Relaxed structures from a DFT study of a C dangling bond (backed by three Si) near the interface of SiO2 on 4H-SiC(1-100)

They can include metastable forms and reference structures, such as a clean host or a free molecule. Learned potentials proposed many of the starting structures, and made any amorphous part.

A periodic cell (C80H3O69Si112, charge -1), relaxed in r2SCAN:
264
Lattice="12.3112 0 0 0 10.0772 0 -0.1149 0.7693 25.09" pbc="T T T"
Si 7.63 5.168 0.188
Si 4.535 5.28 0.173
C 7.767 7.073 0.206
C 1.496 7.185 0.238
C 4.611 7.194 0.154
H 3.04 10.032 0.173
Si 1.485 5.294 0.314
Si 10.755 5.146 0.352
C 10.748 7.038 0.373
Si 6.103 2.694 1.137
Si 3.033 2.784 1.122
C 9.159 4.543 1.127
C 6.081 4.579 1.051
Si 3.061 7.765 1.132
Si 6.169 7.775 1.057
Si 9.191 2.699 1.227
Si 12.301 2.653 1.16
C -0.005 4.539 1.174
C 3.04 4.679 1.182
Si 9.219 7.761 1.201
Si 12.287 7.763 1.187
C 3.048 9.633 1.197
C 12.24 9.641 1.193
C 6.173 9.658 1.159
C 9.198 9.656 1.179
Si 1.504 0.197 2.045
Si 4.598 0.206 2.024
C 1.534 2.09 2.028
C 4.557 2.105 2
Si 7.67 0.193 2.093
Si 10.729 0.189 2.099
C 7.639 2.089 2.066
C 10.748 2.084 2.071
Si 6.115 5.22 2.878
Si 9.186 5.215 2.919
Si 3.05 5.253 2.949
C 3.058 7.141 2.917
C 6.154 7.12 2.853
C 9.212 7.112 2.949
C 12.29 7.105 2.943
Si 12.287 5.204 2.952
Si 1.517 2.709 3.818
Si 4.576 2.713 3.797
Si 7.656 2.709 3.831
Si 10.746 2.706 3.837
C 1.516 4.599 3.84
C 4.59 4.604 3.803
C 7.649 4.597 3.8
C 10.732 4.594 3.816
Si 7.669 7.739 3.816
Si 10.752 7.735 3.842
Si 1.517 7.75 3.829
Si 4.607 7.756 3.786
C 1.504 9.639 3.821
C 4.6 9.644 3.802
C 7.673 9.627 3.846
C 10.74 9.624 3.853
Si 3.052 0.188 4.702
Si 6.128 0.19 4.712
Si 9.207 0.185 4.74
Si 12.283 0.188 4.729
C 3.05 2.084 4.694
C 6.115 2.084 4.687
C 9.204 2.083 4.716
C 12.286 2.085 4.708
Si 1.507 5.229 5.621
Si 4.591 5.23 5.586
Si 7.662 5.229 5.591
Si 10.739 5.228 5.603
C 1.513 7.124 5.607
C 4.601 7.127 5.57
C 7.67 7.121 5.589
C 10.748 7.119 5.61
Si 3.045 2.708 6.471
Si 6.126 2.707 6.462
Si 9.211 2.708 6.499
Si 12.277 2.709 6.491
C 3.055 4.599 6.491
C 6.121 4.595 6.463
C 9.206 4.598 6.483
C 12.27 4.6 6.497
Si -0.03 7.747 6.511
Si 3.06 7.746 6.487
Si 6.135 7.749 6.478
Si 9.21 7.747 6.499
C -0.03 9.634 6.499
C 3.049 9.634 6.476
C 6.133 9.635 6.479
C 9.215 9.635 6.505
C 1.504 2.083 7.347
C 4.589 2.081 7.325
C 7.661 2.084 7.348
C 10.751 2.093 7.397
Si 1.508 10.267 7.381
Si 4.59 10.262 7.359
Si 7.672 10.268 7.38
Si 10.751 10.272 7.41
Si 6.123 5.227 8.239
C 6.144 7.12 8.244
Si 3.053 5.226 8.286
Si 9.21 5.23 8.273
Si 12.26 5.228 8.291
C -0.039 7.123 8.29
C 3.062 7.121 8.268
C 9.212 7.125 8.271
Si 1.486 2.699 9.126
Si 4.593 2.706 9.085
Si 7.669 2.709 9.128
C 1.492 4.592 9.146
C 7.654 4.599 9.096
Si 4.621 7.735 9.147
C 4.596 9.618 9.122
C 7.681 9.637 9.146
Si 10.753 2.711 9.208
C 4.607 4.596 9.165
C 10.728 4.609 9.215
Si 1.512 7.748 9.16
Si 7.677 7.753 9.16
Si 10.731 7.757 9.198
C 1.501 9.633 9.155
C 10.756 9.644 9.184
C 3.054 2.049 9.911
C 6.109 2.072 9.956
C 9.182 2.092 10.021
Si 3.057 10.229 10.013
Si 6.13 10.267 9.999
C 0.005 2.108 10.094
Si -0.024 10.289 10.103
Si 9.216 10.292 10.066
Si 1.473 5.23 10.924
Si 7.653 5.23 10.852
C 1.518 7.124 10.931
C 4.662 7.113 10.931
C 7.68 7.132 10.94
Si 4.646 5.218 10.985
Si 10.717 5.256 11.034
C 10.711 7.154 11.001
Si 3.024 2.696 11.615
Si 6.074 2.674 11.715
C 3.031 4.585 11.744
Si 9.264 2.668 11.848
C 9.122 4.557 11.781
Si 3.105 7.696 11.777
Si -0.03 7.774 11.819
Si 6.174 7.803 11.832
C 3.073 9.567 11.796
C 6.136 9.676 11.764
C 9.211 9.693 11.846
C 6.203 4.549 11.854
C -0.047 4.648 11.93
Si 9.176 7.829 11.884
C -0.016 9.625 11.889
Si 12.243 2.733 11.975
C 1.606 2.047 12.65
C 4.515 2.089 12.586
C 7.604 2.119 12.631
Si 4.59 10.277 12.65
C 10.739 2.064 12.668
Si 1.559 10.223 12.688
Si 7.654 10.335 12.678
Si 10.76 10.361 12.797
O 8.683 4.961 13.147
O 3.275 6.92 13.232
O -0.057 7.104 13.317
Si 7.153 4.444 13.518
Si 2.981 5.327 13.451
O 6.375 7.496 13.464
O 8.967 7.559 13.516
Si 0.074 5.5 13.613
O 7.287 2.836 13.888
O 2.13 2.51 13.958
Si 3.769 2.768 14.12
H 4.623 9.82 14.056
O 1.557 5.234 14.2
O 1.728 9.71 14.222
O 7.595 9.721 14.196
O 4.002 4.399 14.328
Si 7.651 8.094 14.334
O 10.818 9.763 14.349
O 11.377 5.131 14.82
O 6.638 5.127 14.859
O 4.214 2.077 15.49
O 2.794 7.741 15.748
Si 1.755 8.998 15.663
O 7.648 7.815 15.934
Si 11.181 9.408 15.876
O 0.237 8.521 15.985
Si 11.331 4.7 16.369
Si 6.114 5.161 16.379
O 10.997 3.124 16.489
O 5.083 6.413 16.47
O 9.96 8.677 16.628
O 11.507 0.624 16.782
Si 3.99 7.528 16.831
O 2.283 10.099 16.752
Si 4.201 2.841 16.913
O 5.489 3.79 16.971
O 2.957 3.86 17.089
O 0.453 4.941 17.138
O 10.138 5.487 17.116
O 4.628 9.027 17.103
Si 8.503 8.355 17.237
O 7.431 5.261 17.264
Si 11.689 2.038 17.457
O 0.931 2.427 17.707
Si 3.589 10.154 17.718
Si 1.53 3.929 17.824
O 4.174 1.577 17.938
Si 8.8 5.546 18.018
O 7.769 9.645 17.963
O 3.255 7.104 18.222
O 8.652 7.152 18.357
O 11.038 2.127 18.933
O 8.894 4.376 19.164
O 3.188 9.6 19.195
O 1.813 4.332 19.367
Si 8.018 10.209 19.494
Si 3.336 8.021 19.556
O 9.592 9.798 19.621
O 7.891 1.792 19.785
O 4.817 7.779 20.152
Si 8.566 3.252 20.317
O 11.695 8.16 20.348
Si 11.286 2.159 20.529
O 2.089 7.611 20.476
O 7.016 9.322 20.475
Si 10.674 9.379 20.741
Si 1.21 4.34 20.862
O 0.205 3.082 21.016
O 9.911 2.791 21.102
O 0.393 5.738 21.057
Si 0.613 7.346 21.069
Si 6.114 8.071 21.066
O 11.541 10.719 21.054
O 6.937 6.678 21.237
O 7.786 4.178 21.444
O 2.441 4.15 21.938
O 9.676 8.98 21.942
Si 7.804 5.649 22.16
O 9.245 6.429 22.348
O 5.496 8.341 22.532
O 0.619 7.899 22.576
Si 9.378 7.895 23.068
O 2.938 8.964 23.114
Si 2.744 4.511 23.486
Si 1.408 8.792 23.647
Si 4.477 8.929 23.616
O 4.096 5.422 23.75
O 7.313 5.474 23.711
O 0.772 10.307 23.685
O 4.967 10.496 23.738
O 7.649 0.9 23.858
O 10.497 0.872 23.89
O 1.459 5.425 23.902
O 8.002 8.245 23.902
H 10.699 5.498 24.032
O 10.655 8.129 24.045
Si 11.986 1.039 24.566
Si 6.174 1.118 24.557
Si 9.073 1.207 24.602
O 2.86 3.264 24.561
O 5.963 2.729 24.744
O -0.09 2.659 24.765
O 9.083 2.83 24.812

A periodic cell (C80H3O69Si112, net moment 1 μB), relaxed in r2SCAN:
264
Lattice="12.3112 0 0 0 10.0772 0 -0.1149 0.7693 25.09" pbc="T T T"
Si 7.63 5.17 0.186
Si 4.535 5.282 0.172
C 7.767 7.075 0.204
C 1.496 7.186 0.238
C 4.612 7.195 0.153
H 3.041 10.034 0.174
Si 10.756 5.147 0.349
Si 1.486 5.296 0.312
C 10.748 7.039 0.371
Si 6.103 2.696 1.137
Si 3.034 2.787 1.121
C 9.159 4.545 1.128
C 6.082 4.58 1.052
Si 3.062 7.767 1.129
Si 6.169 7.776 1.053
Si 9.191 2.701 1.225
Si 12.301 2.655 1.158
C -0.004 4.541 1.174
C 3.041 4.68 1.183
Si 9.22 7.763 1.197
Si 12.287 7.764 1.183
C 3.049 9.635 1.198
C 12.24 9.643 1.192
C 6.173 9.659 1.159
C 9.199 9.658 1.178
Si 1.505 0.199 2.041
Si 4.599 0.208 2.021
C 1.534 2.091 2.031
C 4.558 2.106 2.004
Si 7.671 0.194 2.089
Si 10.729 0.19 2.095
C 7.64 2.09 2.068
C 10.749 2.085 2.072
Si 6.116 5.221 2.875
Si 9.186 5.216 2.915
Si 12.288 5.205 2.948
Si 3.051 5.255 2.947
C 3.059 7.143 2.918
C 6.154 7.121 2.853
C 9.213 7.113 2.948
C 12.291 7.106 2.943
Si 1.518 2.711 3.816
Si 4.576 2.714 3.797
Si 7.656 2.71 3.828
Si 10.747 2.707 3.835
C 1.516 4.6 3.842
C 4.59 4.605 3.805
C 7.65 4.598 3.801
C 10.733 4.595 3.817
Si 7.669 7.74 3.811
Si 10.753 7.736 3.837
Si 1.518 7.751 3.824
Si 4.608 7.757 3.782
C 1.505 9.639 3.822
C 4.6 9.645 3.804
C 7.673 9.628 3.846
C 10.741 9.625 3.854
Si 3.052 0.188 4.699
Si 6.128 0.191 4.708
Si 9.208 0.186 4.735
Si 12.284 0.188 4.723
C 3.049 2.084 4.699
C 6.116 2.085 4.691
C 9.204 2.083 4.718
C 12.286 2.086 4.711
Si 1.508 5.23 5.616
Si 4.592 5.231 5.583
Si 7.662 5.23 5.586
Si 10.739 5.229 5.598
C 1.514 7.125 5.608
C 4.601 7.128 5.572
C 7.671 7.122 5.59
C 10.749 7.119 5.61
Si 3.046 2.709 6.471
Si 6.125 2.708 6.459
Si 9.211 2.709 6.493
Si 12.278 2.71 6.486
C 3.055 4.6 6.495
C 6.122 4.596 6.465
C 9.206 4.598 6.484
C 12.271 4.6 6.5
Si -0.029 7.746 6.504
Si 3.061 7.746 6.482
Si 6.136 7.749 6.474
Si 9.21 7.747 6.492
C -0.029 9.634 6.5
C 3.049 9.634 6.479
C 6.133 9.636 6.481
C 9.215 9.635 6.506
C 4.59 2.081 7.33
C 1.5 2.083 7.358
C 7.664 2.083 7.354
C 10.751 2.091 7.4
Si 1.509 10.265 7.377
Si 4.591 10.263 7.356
Si 7.673 10.266 7.374
Si 10.752 10.269 7.4
Si 6.123 5.228 8.235
C 6.145 7.12 8.245
Si 3.056 5.226 8.283
Si 9.209 5.231 8.266
Si 12.263 5.229 8.285
C -0.037 7.122 8.291
C 3.063 7.121 8.27
C 9.212 7.124 8.271
Si 1.494 2.702 9.127
Si 4.595 2.707 9.084
Si 7.659 2.712 9.121
C 7.655 4.599 9.101
Si 4.623 7.735 9.145
C 4.598 9.619 9.125
C 7.681 9.636 9.148
Si 10.752 2.716 9.191
C 1.492 4.591 9.152
C 4.609 4.597 9.169
C 10.728 4.607 9.216
Si 1.516 7.746 9.156
Si 7.676 7.751 9.155
Si 10.732 7.751 9.189
C 1.503 9.632 9.158
C 10.757 9.641 9.182
C 3.055 2.05 9.918
C 6.109 2.073 9.964
C 9.189 2.083 10.02
Si 3.062 10.229 10.013
Si 6.13 10.266 10
C -0.007 2.1 10.105
Si -0.021 10.272 10.091
Si 9.216 10.275 10.054
Si 7.645 5.237 10.849
Si 1.488 5.238 10.921
C 1.522 7.127 10.935
C 4.665 7.115 10.932
C 7.68 7.134 10.94
Si 4.648 5.222 10.984
Si 10.719 5.259 11.025
C 10.713 7.151 11
Si 3.041 2.7 11.617
Si 6.067 2.678 11.719
Si 9.196 2.696 11.799
C 3.036 4.589 11.75
C 9.119 4.568 11.783
Si 3.112 7.699 11.78
Si -0.026 7.76 11.816
Si 6.174 7.803 11.836
C 3.075 9.57 11.798
C 6.139 9.677 11.768
C 9.216 9.688 11.845
Si 0.005 2.768 11.933
C 6.206 4.551 11.862
C -0.042 4.656 11.934
Si 9.174 7.814 11.883
C -0.014 9.619 11.888
C 10.747 2.033 12.559
C 4.518 2.09 12.596
C 7.601 2.117 12.643
C 1.618 2.05 12.658
Si 1.57 10.221 12.695
Si 4.593 10.276 12.659
Si 7.648 10.328 12.684
Si 10.762 10.275 12.794
O 8.691 4.95 13.154
O 3.282 6.927 13.236
O 12.243 7.105 13.32
Si 7.15 4.452 13.532
Si 2.991 5.335 13.458
O 6.382 7.491 13.465
O 8.974 7.562 13.517
Si 0.081 5.507 13.625
O 7.297 2.838 13.893
O 2.129 2.52 13.957
Si 3.772 2.774 14.133
H 4.626 9.819 14.063
O 1.564 5.244 14.202
O 1.726 9.717 14.226
O 7.605 9.716 14.198
O 4.01 4.402 14.329
Si 7.652 8.086 14.345
O 10.821 9.855 14.376
O 11.377 5.09 14.805
O 6.651 5.126 14.878
O 4.206 2.075 15.497
O 2.784 7.74 15.748
Si 1.753 9 15.67
O 7.64 7.806 15.938
Si 11.18 9.418 15.902
O 0.227 8.523 15.96
Si 11.322 4.678 16.368
Si 6.104 5.165 16.396
O 11.009 3.093 16.464
O 5.068 6.413 16.457
O 9.945 8.671 16.594
O 11.507 0.608 16.83
Si 3.981 7.529 16.836
O 2.272 10.099 16.757
Si 4.191 2.84 16.925
O 5.48 3.787 16.969
O 2.947 3.862 17.086
O 0.439 4.931 17.136
O 10.11 5.454 17.085
O 4.616 9.03 17.099
Si 8.5 8.35 17.244
O 7.406 5.277 17.297
Si 11.691 2.037 17.481
O 0.932 2.424 17.716
Si 3.579 10.152 17.729
Si 1.525 3.93 17.833
O 4.162 1.576 17.945
Si 8.795 5.537 18.026
O 7.772 9.64 17.961
O 3.248 7.103 18.224
O 8.678 7.148 18.354
O 11.03 2.157 18.944
O 8.901 4.369 19.166
O 3.178 9.594 19.199
O 1.804 4.338 19.371
Si 8.021 10.207 19.497
Si 3.333 8.015 19.564
O 9.596 9.795 19.613
O 7.894 1.789 19.783
O 4.819 7.778 20.145
Si 8.564 3.249 20.326
O 11.697 8.16 20.345
Si 11.282 2.165 20.544
O 2.089 7.601 20.483
O 7.018 9.319 20.472
Si 10.675 9.378 20.739
Si 1.206 4.342 20.872
O 0.204 3.083 21.026
O 11.541 10.72 21.048
O 9.905 2.789 21.118
O 0.386 5.737 21.064
Si 0.61 7.344 21.073
Si 6.114 8.07 21.065
O 6.938 6.677 21.235
O 7.781 4.179 21.442
O 2.443 4.151 21.938
O 9.675 8.981 21.939
Si 7.802 5.649 22.16
O 9.243 6.429 22.349
O 5.495 8.342 22.529
O 0.614 7.902 22.578
Si 9.377 7.897 23.065
O 2.938 8.964 23.112
Si 2.747 4.511 23.486
Si 1.408 8.795 23.645
Si 4.476 8.93 23.612
O 7.311 5.474 23.711
O 0.774 10.31 23.686
O 4.966 10.497 23.738
O 4.098 5.422 23.751
O 7.649 0.903 23.857
O 10.498 0.874 23.888
O 1.462 5.425 23.902
O 8 8.247 23.902
H 10.699 5.498 24.029
O 10.653 8.132 24.044
Si 11.987 1.042 24.564
Si 6.173 1.12 24.554
Si 9.073 1.209 24.599
O 2.862 3.265 24.564
O 5.962 2.731 24.746
O -0.089 2.661 24.767
O 9.083 2.832 24.813

A periodic cell (C80H3O69Si112, charge +1), relaxed in r2SCAN:
264
Lattice="12.3112 0 0 0 10.0772 0 -0.1149 0.7693 25.09" pbc="T T T"
Si 7.626 5.163 0.177
Si 4.534 5.281 0.167
C 7.775 7.069 0.192
C 1.496 7.186 0.236
C 4.615 7.194 0.151
H 3.041 10.034 0.172
Si 10.752 5.139 0.342
Si 1.486 5.296 0.308
C 10.747 7.034 0.361
Si 6.101 2.696 1.136
Si 3.032 2.788 1.117
C 9.158 4.544 1.127
C 6.081 4.58 1.052
Si 3.062 7.768 1.127
Si 6.167 7.779 1.057
Si 9.189 2.699 1.224
Si 12.3 2.655 1.155
C -0.005 4.542 1.173
C 3.041 4.681 1.183
Si 9.219 7.77 1.203
Si 12.29 7.769 1.182
C 3.049 9.635 1.196
C 12.239 9.644 1.191
C 6.174 9.659 1.158
C 9.199 9.658 1.177
Si 1.504 0.2 2.039
Si 4.597 0.209 2.02
C 1.534 2.092 2.031
C 4.556 2.106 2.007
Si 7.669 0.195 2.089
Si 10.73 0.192 2.095
C 7.638 2.089 2.069
C 10.749 2.086 2.073
Si 6.115 5.221 2.872
Si 9.184 5.215 2.912
Si 12.286 5.206 2.945
Si 3.05 5.256 2.944
C 3.058 7.143 2.917
C 6.154 7.121 2.854
C 9.212 7.112 2.946
C 12.289 7.106 2.941
Si 1.517 2.712 3.814
Si 4.574 2.716 3.797
Si 7.655 2.71 3.827
Si 10.745 2.708 3.833
C 1.515 4.601 3.842
C 4.589 4.605 3.806
C 7.649 4.598 3.802
C 10.732 4.595 3.817
Si 7.667 7.741 3.813
Si 10.753 7.737 3.838
Si 1.518 7.752 3.823
Si 4.606 7.758 3.783
C 1.504 9.64 3.821
C 4.6 9.645 3.804
C 7.673 9.627 3.847
C 10.74 9.625 3.854
Si 3.051 0.188 4.699
Si 6.127 0.191 4.708
Si 9.207 0.185 4.735
Si 12.284 0.188 4.723
C 3.045 2.084 4.705
C 6.115 2.084 4.693
C 9.204 2.083 4.719
C 12.286 2.086 4.713
Si 1.508 5.231 5.615
Si 4.591 5.232 5.581
Si 7.661 5.229 5.585
Si 10.738 5.228 5.596
C 1.513 7.125 5.608
C 4.6 7.128 5.573
C 7.67 7.121 5.591
C 10.749 7.119 5.611
Si 3.047 2.712 6.475
Si 6.122 2.709 6.459
Si 9.208 2.709 6.491
Si 12.277 2.712 6.485
C 3.054 4.6 6.497
C 6.121 4.596 6.467
C 9.206 4.597 6.485
C 12.271 4.6 6.501
Si -0.029 7.745 6.503
Si 3.06 7.746 6.482
Si 6.135 7.748 6.474
Si 9.209 7.745 6.492
C -0.029 9.633 6.5
C 3.049 9.635 6.481
C 6.132 9.635 6.482
C 9.214 9.634 6.507
C 4.589 2.081 7.334
C 1.493 2.082 7.37
C 7.663 2.081 7.354
C 10.751 2.089 7.399
Si 1.508 10.263 7.379
Si 4.59 10.262 7.358
Si 7.671 10.263 7.374
Si 10.752 10.265 7.399
Si 6.122 5.229 8.235
C 6.145 7.12 8.246
Si 3.058 5.228 8.283
Si 9.208 5.23 8.265
Si 12.264 5.229 8.284
C -0.035 7.121 8.293
C 3.064 7.121 8.272
C 9.213 7.122 8.272
Si 1.505 2.711 9.136
Si 4.594 2.709 9.086
Si 7.647 2.715 9.117
C 7.654 4.598 9.102
Si 4.624 7.735 9.146
C 4.598 9.619 9.127
C 7.679 9.633 9.148
Si 10.749 2.718 9.185
C 1.493 4.593 9.158
C 4.61 4.597 9.173
C 10.729 4.606 9.219
Si 1.517 7.745 9.157
Si 7.675 7.748 9.154
Si 10.732 7.746 9.188
C 1.504 9.632 9.159
C 10.757 9.637 9.181
C 3.055 2.05 9.927
C 6.108 2.072 9.969
C 9.187 2.074 10.004
Si 3.063 10.228 10.016
Si 6.129 10.264 10.003
Si 9.214 10.262 10.05
C -0.025 2.088 10.118
Si -0.022 10.258 10.091
Si 7.644 5.24 10.849
Si 1.498 5.244 10.925
C 1.527 7.129 10.937
C 4.668 7.116 10.934
C 7.682 7.133 10.94
Si 4.652 5.223 10.988
Si 10.723 5.261 11.025
C 10.716 7.15 11.001
Si 3.053 2.704 11.626
Si 6.071 2.68 11.721
Si 9.188 2.708 11.776
C 3.041 4.591 11.756
C 9.123 4.573 11.782
Si 3.118 7.701 11.786
Si -0.021 7.753 11.817
Si 6.176 7.801 11.84
C 3.08 9.572 11.8
C 6.142 9.677 11.771
C 9.216 9.684 11.842
C 6.212 4.55 11.867
C -0.035 4.668 11.939
Si 9.174 7.804 11.886
C -0.005 9.616 11.883
Si 0.04 2.795 11.955
C 10.765 2.019 12.461
C 4.528 2.09 12.604
C 1.631 2.05 12.671
C 7.611 2.111 12.655
Si 1.578 10.219 12.702
Si 4.597 10.275 12.666
Si 7.65 10.319 12.69
Si 10.765 10.251 12.775
O 8.698 4.942 13.155
O 3.287 6.931 13.24
O 12.245 7.111 13.325
Si 7.152 4.456 13.539
Si 2.999 5.339 13.467
O 6.386 7.484 13.464
O 8.977 7.56 13.519
Si 0.087 5.516 13.639
O 7.311 2.835 13.889
O 2.14 2.52 13.965
Si 3.784 2.776 14.145
H 4.63 9.816 14.069
O 1.57 5.246 14.206
O 1.732 9.715 14.227
O 7.61 9.71 14.201
O 4.019 4.405 14.331
Si 7.652 8.079 14.352
O 10.824 9.91 14.367
O 11.376 5.084 14.802
O 6.653 5.117 14.887
O 4.221 2.076 15.504
Si 1.748 8.998 15.676
O 2.772 7.734 15.753
O 7.633 7.798 15.941
O 0.213 8.53 15.938
Si 11.175 9.435 15.898
Si 11.322 4.677 16.371
Si 6.101 5.167 16.408
O 11.009 3.092 16.461
O 5.061 6.412 16.453
O 9.928 8.686 16.561
O 11.508 0.612 16.833
Si 3.973 7.526 16.842
O 2.263 10.099 16.76
Si 4.193 2.84 16.938
O 5.481 3.788 16.981
O 2.945 3.859 17.082
O 0.44 4.933 17.129
O 10.108 5.456 17.079
O 4.606 9.028 17.099
Si 8.497 8.354 17.242
O 7.405 5.288 17.304
Si 11.689 2.041 17.486
O 0.93 2.428 17.721
Si 3.57 10.149 17.735
Si 1.525 3.933 17.834
O 4.155 1.573 17.951
Si 8.798 5.542 18.028
O 7.769 9.643 17.956
O 3.245 7.097 18.229
O 8.691 7.156 18.351
O 11.023 2.159 18.945
O 8.905 4.374 19.166
O 3.167 9.589 19.202
O 1.803 4.347 19.369
Si 8.019 10.21 19.492
Si 3.327 8.011 19.569
O 9.593 9.793 19.608
O 7.895 1.791 19.777
O 4.814 7.78 20.151
Si 8.564 3.249 20.321
O 11.694 8.158 20.344
Si 11.279 2.166 20.545
O 2.086 7.597 20.492
O 7.017 9.32 20.467
Si 10.674 9.378 20.733
Si 1.204 4.342 20.869
O 0.205 3.081 21.024
O 11.537 10.72 21.048
O 9.902 2.791 21.12
O 0.38 5.735 21.07
Si 0.604 7.341 21.074
Si 6.113 8.073 21.06
O 6.94 6.681 21.231
O 7.775 4.176 21.437
O 2.442 4.15 21.935
O 9.674 8.981 21.937
Si 7.796 5.644 22.152
O 9.239 6.423 22.352
O 5.506 8.345 22.531
O 0.602 7.901 22.582
Si 9.372 7.892 23.052
O 2.939 8.957 23.109
Si 2.747 4.509 23.48
Si 1.408 8.794 23.638
Si 4.478 8.93 23.605
O 7.305 5.472 23.706
O 0.777 10.31 23.686
O 4.961 10.498 23.74
O 4.097 5.421 23.75
O 7.647 0.901 23.857
O 10.498 0.873 23.887
O 1.462 5.423 23.902
O 8.004 8.251 23.908
H 10.699 5.492 24.022
O 10.637 8.138 24.051
Si 6.171 1.121 24.549
Si 11.988 1.043 24.558
Si 9.073 1.21 24.592
O 2.862 3.264 24.564
O 5.961 2.731 24.748
O -0.09 2.662 24.766
O 9.082 2.831 24.813
